Relaxed structures: amorphous Ta64Si36 oxide

A learned potential made each cell by melting and quenching, and DFT then relaxed it at 0 K.

A cell of the glass, with its volume free (O72Si11Ta20), relaxed in r2SCAN+rVV10:
103
Lattice="11.5079 0 0 0 11.5079 0 0 0 11.5079" pbc="T T T"
O 9.301 4.222 0.126
O 3.154 2.237 0.474
Si 4.592 1.514 0.592
O 9.74 10.432 0.553
Ta 6.094 9.857 0.73
Si 2.376 3.63 0.793
Ta 9.486 8.515 0.777
O 4.41 11.404 0.817
O 0.778 3.307 0.932
O 7.604 8.733 0.95
O 9.28 6.615 1.046
Ta 10.621 2.528 1.272
O 8.746 1.303 1.487
O 4.601 9.081 1.593
Ta 2.922 10.089 1.55
O 5.408 2.252 1.799
O 2.908 4.333 2.143
O 6.984 4.575 2.054
Ta 8.78 5.166 2.072
O 1.943 0.053 2.151
O 10.731 8.564 2.198
O 6.643 10.945 2.311
O 11.184 1.312 2.561
O 9.923 3.797 2.574
O 2.247 8.917 2.835
Ta 7.994 0.244 3.196
Ta 6.15 3.301 3.254
O 9.421 10.552 3.323
O 7.434 2.076 3.694
O 8.988 6.084 3.713
O 6.678 8.385 3.692
Ta 1.122 0.863 3.808
O 1.495 2.846 3.818
O 2.655 6.137 4.023
Ta 10.71 9.208 3.975
Ta 2.751 4.173 4.115
O 4.446 3.383 4.192
O 0.446 10.576 4.305
O 2.948 0.655 4.355
O 0.416 7.787 4.358
Ta 2.316 7.877 4.504
O 6.793 4.405 4.737
O 4.062 8.718 4.732
O 7.443 11.284 4.92
Si 9.03 6.725 5.208
Ta 5.797 8.171 5.179
O 9.495 8.273 5.156
O 5.125 6.33 5.532
O 0.498 1.256 5.639
O 5.058 0.381 5.809
O 7.485 6.802 5.755
Si 3.468 0.48 5.874
Si 6.458 5.477 5.868
O 2.342 4.44 6.021
O 9.745 5.659 6.215
O 1.966 8.146 6.394
O 2.866 10.572 6.4
O 6.36 9.395 6.626
Ta 6.696 11.486 6.674
O 2.879 1.626 6.834
O 8.584 0.017 7.221
O 11.208 9.667 7.269
Ta 0.984 1.566 7.43
O 6.558 1.79 7.414
O 6.694 4.954 7.357
Si 1.805 4.682 7.535
O 0.476 5.615 7.537
Ta 1.69 9.655 7.553
Si 10.406 5.798 7.709
O 10.591 1.638 7.985
O 10.061 7.317 8.104
O 1.33 3.278 8.2
O 1.323 11.479 8.323
Si 9.394 0.69 8.425
O 5.909 7.254 8.366
O 2.888 5.415 8.504
O 6.038 10.959 8.472
Ta 6.399 9.084 8.733
Ta 10.244 9.043 8.806
O 9.844 4.851 8.934
O 8.223 9.053 8.854
O 3.069 9.175 8.887
O 5.225 3.725 8.978
Ta 6.198 5.499 9.146
Ta 6.377 2.29 9.203
O 0.726 8.832 9.299
O 8.289 1.362 9.491
O 9.893 10.988 9.464
O 7.529 3.774 9.704
Si 3.145 5.721 10.081
O 7.791 6.067 10.132
Si 2.138 8.625 10.111
Si 8.792 4.741 10.175
O 4.746 5.879 10.33
O 2.416 7.105 10.514
O 5.7 9.126 10.49
O 10.213 8.289 10.612
O 5.426 1.642 10.703
O 2.53 4.577 11.011
O 10.433 1.662 11.12
Ta 8.945 0.38 11.261
O 7.181 11.229 11.298
O 2.142 9.547 11.44

A cell of the glass, with its volume free (O72Si11Ta20), relaxed in r2SCAN+rVV10:
103
Lattice="11.4653 0 0 0 11.4653 0 0 0 11.4653" pbc="T T T"
O 0.209 8.082 0.019
O 3.569 1.73 0.054
Si 2.358 0.677 0.319
O 8.471 2.499 0.464
Si 3.895 9.58 0.463
O 10.867 3.642 0.568
O 5.24 10.476 0.644
O 8.078 10.763 0.895
O 10.544 1.033 0.956
Ta 10.126 7.35 0.951
O 3.685 6.303 1.138
Si 9.886 2.527 1.244
O 5.337 3.705 1.229
O 9.736 8.947 1.724
O 1.917 0.613 1.887
O 3.536 8.895 1.921
O 8.493 6.505 1.974
O 11.082 6.409 2.315
O 9.371 2.849 2.748
Ta 8.738 10.39 2.709
Ta 3.665 7.224 2.78
O 7.328 8.911 2.853
Ta 5.496 4.12 2.993
O 5.517 6.36 3.054
O 10.633 10.995 3.143
Ta 7.346 7.088 3.24
O 7.993 0.593 3.278
O 0.242 2.444 3.27
O 1.994 6.554 3.332
Ta 0.838 0.842 3.441
O 7.308 4.434 3.485
O 5.929 2.377 3.576
Si 0.434 6.867 3.625
Ta 7.868 2.446 3.796
O 0.275 8.507 3.81
O 3.878 4.4 3.979
O 3.856 8.083 4.513
O 8.992 9.731 4.576
O 2.25 1.239 4.747
O 8.229 7.036 4.856
Ta 10.816 9.754 4.871
O 11.356 6.256 5.02
O 0.266 11.356 5.299
O 8.441 2.418 5.549
O 1.44 3.94 5.713
O 2.755 10.169 5.722
Ta 3.262 4.199 5.79
Si 3.134 8.619 5.866
O 1.778 7.802 6.209
O 4.702 3.014 6.33
Ta 2.016 0.326 6.42
O 6.028 6.637 6.449
O 8.044 4.79 6.491
O 3.608 5.852 6.508
O 10.961 8.943 6.588
Ta 7.943 6.721 6.787
Ta 0.167 6.915 6.805
Si 8.73 3.399 6.851
O 10.337 3.556 7.022
O 6.689 11.24 7.006
O 4.146 8.37 7.108
O 0.877 1.661 7.262
O 9.814 6.674 7.268
Si 4.68 6.85 7.28
O 3.537 0.886 7.38
O 7.813 8.573 7.35
Ta 0.682 3.502 7.564
Si 4.07 2.377 7.707
O 0.886 5.518 7.742
O 2.793 3.428 7.776
O 1.153 10.654 7.905
O 9.585 10.657 7.883
Ta 7.643 10.317 8.121
O 8.107 2.696 8.162
Ta 11.134 9.862 8.539
O 7.454 6.216 8.675
O 4.693 6.471 8.827
O 0.203 7.949 8.895
O 4.928 2.375 9.035
O 0.337 3.597 9.455
O 7.903 0.358 9.616
O 6.634 9.728 9.739
O 10.041 1.716 9.982
Ta 8.121 2.274 10.033
O 9.209 4.289 10.101
O 2.225 6.71 10.18
O 6.761 3.817 10.343
Si 0.7 7.118 10.263
O 10.913 10.672 10.266
Ta 7.613 5.653 10.356
Si 10.803 4.262 10.523
O 3.94 4.491 10.562
O 11.24 5.828 10.684
Ta 4.109 6.468 10.659
Si 11.001 0.745 10.849
O 1.12 1.103 10.829
Ta 4.912 2.953 10.886
O 4.168 8.392 10.9
O 8.892 6.95 11
O 6.334 1.454 11.064
Ta 6.745 11.028 11.104
O 6.054 6.295 11.169
O 2.761 10.608 11.409

A cell of the glass, with its volume free (O72Si11Ta20), relaxed in r2SCAN+rVV10:
103
Lattice="11.6024 0 0 0 11.6024 0 0 0 11.6024" pbc="T T T"
O 4.582 7.941 0.1
O 7.843 3.185 0.206
O 1.944 7.556 0.172
O 3.86 10.612 0.325
O 9.212 10.659 0.33
Si 2.577 4.154 0.387
Ta 11.087 0.978 0.496
O 3.459 5.501 0.647
O 0.972 4.255 0.706
Si 3.374 7.118 0.795
O 1.217 1.462 0.852
Ta 3.107 0.721 0.969
O 7.158 0.674 1.092
O 3.391 3.003 1.212
Ta 10.269 9.276 1.181
O 9.599 1.585 1.507
O 11.279 10.976 1.68
O 8.703 8.517 1.931
O 4.588 0.966 2.02
Ta 7.839 2.287 1.966
O 2.223 10.964 2.116
O 3.418 7.559 2.341
O 6.132 3.168 2.436
O 11.285 8.842 2.741
Ta 4.421 2.677 2.995
O 8.836 3.595 3.034
Ta 0.929 10.312 3.218
O 2.483 1.851 3.315
Si 8.2 8.597 3.476
O 11.207 2.33 3.586
O 6.618 8.253 3.572
O 7.667 1.159 3.65
Si 3.007 7.757 3.868
O 3.86 4.186 4.115
O 2.006 9.009 4.072
O 8.348 10.104 4.084
O 9.032 7.484 4.311
O 2.369 6.38 4.394
O 0.704 0.038 4.507
O 4.905 1.602 4.507
Ta 9.985 3.425 4.504
Ta 1.238 1.982 4.645
O 1.325 3.953 4.658
O 4.304 8.129 4.754
Si 5.758 8.76 4.849
Si 2.601 4.872 4.908
O 10.394 5.229 4.854
O 5.831 10.399 4.951
Ta 7.368 11.56 4.981
O 8.524 2.851 5.595
Ta 10.134 6.905 5.736
O 0.22 7.685 5.731
O 2.659 1.985 6.033
O 11.143 2.611 6.078
O 6.437 8.2 6.216
O 8.732 11.42 6.344
Ta 4.551 1.959 6.363
O 6.508 1.159 6.455
O 2.824 5.018 6.553
O 5.513 3.503 6.65
O 9.373 8.512 6.655
O 2.576 7.937 6.928
Si 0.975 8.345 7.042
Ta 7.388 2.914 7.14
O 0.748 9.921 7.149
O 7.669 4.789 7.323
O 9.857 6.028 7.404
Ta 8.995 10.02 7.608
Si 10.876 2.31 7.652
Ta 3.281 6.408 7.749
O 5.132 6.394 7.706
O 11.241 0.765 7.886
O 9.272 2.455 8.067
Ta 6.414 7.851 8.084
O 4.373 1.418 8.17
O 0.374 7.553 8.311
O 7.353 9.589 8.342
Si 8.647 5.551 8.376
O 0.137 3.322 8.601
O 2.129 0.276 8.811
Ta 0.5 10.933 8.845
O 7.806 6.862 8.879
O 10.245 10.051 8.922
O 7.012 2.772 9.025
Si 3.63 0.56 9.315
O 5.138 8.414 9.261
O 2.522 6.55 9.403
O 4.458 10.78 9.411
O 9.03 4.619 9.628
O 1.3 9.419 9.831
Ta 8.551 2.764 10.151
O 11.565 5.801 10.241
Ta 0.837 7.614 10.229
O 8.327 0.823 10.341
O 2.308 3.825 10.371
Ta 0.374 4.021 10.408
O 11.446 0.046 10.539
O 3.54 1.26 10.77
Ta 4.989 9.627 10.839
O 10.566 2.67 10.904
O 6.74 10.237 11.138
O 10.939 8.257 11.383
Si 7.829 11.406 11.522

A cell of the glass, with its volume free (O72Si11Ta20), relaxed in r2SCAN+rVV10:
103
Lattice="11.6372 0 0 0 11.6372 0 0 0 11.6372" pbc="T T T"
Ta 8.636 8.764 0.107
Ta 2.173 3.181 0.181
O 7.593 3.172 0.203
O 5.438 9.586 0.317
O 5.836 0.966 0.43
O 1.164 7.241 0.446
O 9.963 4.461 0.454
Si 11.173 1.311 0.573
O 7.233 7.67 0.701
Si 5.606 8.024 0.653
O 3.757 2.518 0.846
Ta 5.773 2.835 0.766
O 2.087 4.861 0.839
O 0.702 2.381 1.023
O 7.956 10.363 0.974
O 10.136 8.851 1.335
O 5.339 4.787 1.451
O 10.56 0.592 1.893
O 4.896 7.546 2.009
Si 10.107 4.438 2.064
Ta 1.283 6.288 2.079
O 11.572 4.998 2.476
O 6.241 2.464 2.604
O 8.818 5.242 2.563
O 9.964 2.966 2.658
Ta 4.898 5.806 2.879
O 0.154 7.577 2.894
Si 10.388 8.414 2.861
O 2.886 6.244 3.022
Si 9.931 1.431 3.14
O 9.028 7.635 3.343
O 8.376 1.111 3.504
O 6.623 6.217 3.606
Si 8.255 6.258 3.675
Si 7.068 2.004 3.911
O 10.606 9.684 3.854
O 4.382 4.25 3.961
O 10.835 1.292 4.468
O 7.526 3.354 4.698
O 6.215 1.158 5.017
O 8.679 5.659 5.134
O 3.159 2.14 5.307
O 10.842 7.389 5.467
O 8.46 9.178 5.508
Si 8.462 4.167 5.716
Ta 10.33 9.515 5.723
Ta 3.939 4.006 5.775
O 9.821 3.308 5.94
O 4.063 5.908 5.948
O 6.324 7.809 6.005
Ta 10.576 1.593 6.371
O 10.314 11.289 6.358
O 0.535 9.158 6.473
O 5.389 3.274 6.58
O 2.284 11.273 6.555
Ta 5.684 1.257 6.858
Ta 2.458 1.491 6.876
Ta 4.832 7.327 6.989
O 3.248 8.377 6.964
O 0.595 1.966 7.098
O 5.247 11.04 7.053
O 2.6 3.708 7.246
O 7.815 4.381 7.205
O 1.161 5.897 7.233
Ta 11.379 7.186 7.189
Ta 7.736 8.674 7.206
O 9.812 8.588 7.499
Ta 1.964 9.717 7.693
O 7.848 10.473 7.78
O 7.113 1.35 7.923
O 3.984 1.472 7.93
O 9.635 1.527 8.02
O 10.18 5.908 7.988
O 5.427 6.014 8.212
O 7.883 7.104 8.214
O 5.746 8.778 8.216
Si 5.037 10.241 8.479
Ta 8.497 5.344 8.65
O 0.826 8.182 8.717
Ta 1.829 4.864 8.762
O 1.019 10.982 8.826
Ta 8.612 0.169 8.876
O 3.479 10.051 8.852
O 3.309 5.637 9.428
O 10.171 10.976 9.59
O 9.148 3.88 9.716
O 5.713 11.062 9.666
O 0.549 5.8 9.84
O 1.844 3.273 9.944
Ta 5.314 5.547 10.065
O 7.182 5.547 10.112
Si 0.058 10.863 10.108
O 7.892 9.618 10.261
O 7.894 0.672 10.483
Ta 0.152 7.602 10.523
O 5.149 3.784 10.689
O 9.927 7.548 10.665
O 0.309 9.468 10.865
O 4.996 7.076 11.103
O 0.36 0.36 11.213
Si 9.102 3.363 11.241
O 9.999 2.014 11.367
Ta 6.629 11.031 11.365
